Relaxed surfaces of Ti2VTe4 (C2/m)

Miller indices refer to the conventional cell with roughly a = 14.5 Å, b = 3.9 Å, c = 6.9 Å, beta = 117.6°. A slab's termination, or an adsorbate's site, needn't be the most stable one. Unless it was free, the lattice is the bulk crystal's, which may come from another functional.

A (100) slab (16 Te, 8 Ti and 4 V atoms, net moment 4 μB), relaxed in r2SCAN:
28
Lattice="6.9289 0 0 0 7.8455 0 0 0 27.5748" pbc="T T F"
V 6.841 0 7.802
Te 2.422 0 8.723
Te 2.347 3.923 8.701
Te 5.777 2.033 9.105
Te 5.777 5.812 9.105
Ti 3.203 2.017 10.519
Ti 3.203 5.828 10.519
Ti 0.303 0 10.615
Ti 0.396 3.923 10.587
Te 4.64 0 12.035
Te 4.677 3.923 12.057
Te 1.185 1.964 12.357
Te 1.185 5.881 12.357
V 3.57 1.958 13.787
V 3.57 5.888 13.787
Te 5.956 1.964 15.218
Te 5.956 5.881 15.218
Te 2.501 0 15.54
Te 2.464 3.923 15.518
Ti 6.838 0 16.96
Ti 6.744 3.923 16.988
Ti 3.938 2.017 17.055
Ti 3.938 5.828 17.055
Te 1.363 2.033 18.47
Te 1.363 5.812 18.47
Te 4.719 0 18.851
Te 4.793 3.923 18.874
V 0.3 0 19.773

A (100) slab with H added as an adsorbate (1 H, 16 Te, 8 Ti and 4 V atoms, net moment 3 μB), relaxed in r2SCAN with the first 15 atoms held:
29
Lattice="6.9289 0 0 0 7.8455 0 0 0 27.5748" pbc="T T F"
V 6.841 0 6.552
Te 2.422 0 7.473
Te 2.347 3.923 7.451
Te 5.777 2.033 7.855
Te 5.777 5.812 7.855
Ti 3.203 2.017 9.269
Ti 0.396 3.923 9.337
Ti 3.203 5.828 9.269
Ti 0.303 0 9.365
Te 4.64 0 10.785
Te 4.677 3.923 10.807
Te 1.185 1.964 11.107
Te 1.185 5.881 11.107
V 3.57 1.958 12.537
V 3.57 5.888 12.537
Te 5.961 1.981 13.953
Te 5.961 5.864 13.953
Te 2.511 0 14.295
Te 2.473 3.923 14.287
Ti 6.821 0 15.642
Ti 3.957 2.014 15.822
Ti 6.756 3.923 15.752
Ti 3.957 5.832 15.822
Te 1.358 1.979 17.209
Te 1.358 5.866 17.209
Te 4.799 0 17.594
Te 4.8 3.923 17.633
V 0.35 0 18.654
H 0.238 0 20.322

A (100) slab with H added as an adsorbate (1 H, 16 Te, 8 Ti and 4 V atoms, net moment 3 μB), relaxed in r2SCAN with the first 15 atoms held:
29
Lattice="6.9289 0 0 0 7.8455 0 0 0 27.5748" pbc="T T F"
V 6.841 0 6.552
Te 2.422 0 7.473
Te 2.347 3.923 7.451
Te 5.777 2.033 7.855
Te 5.777 5.812 7.855
Ti 3.203 2.017 9.269
Ti 0.396 3.923 9.337
Ti 3.203 5.828 9.269
Ti 0.303 0 9.365
Te 4.64 0 10.785
Te 4.677 3.923 10.807
Te 1.185 1.964 11.107
Te 1.185 5.881 11.107
V 3.57 1.958 12.537
V 3.57 5.888 12.537
Te 5.979 5.887 13.893
Te 5.971 1.96 14.028
Te 2.462 0.001 14.284
Te 2.461 3.923 14.279
Ti 3.882 1.966 15.627
Ti 6.723 4.054 15.82
Ti 4.075 5.88 15.838
Ti 6.729 7.711 15.822
H 2.535 1.977 17.163
Te 1.511 5.883 17.264
Te 0.844 1.962 17.455
Te 4.601 0.191 17.667
Te 4.603 3.731 17.671
V 5.971 5.885 17.837
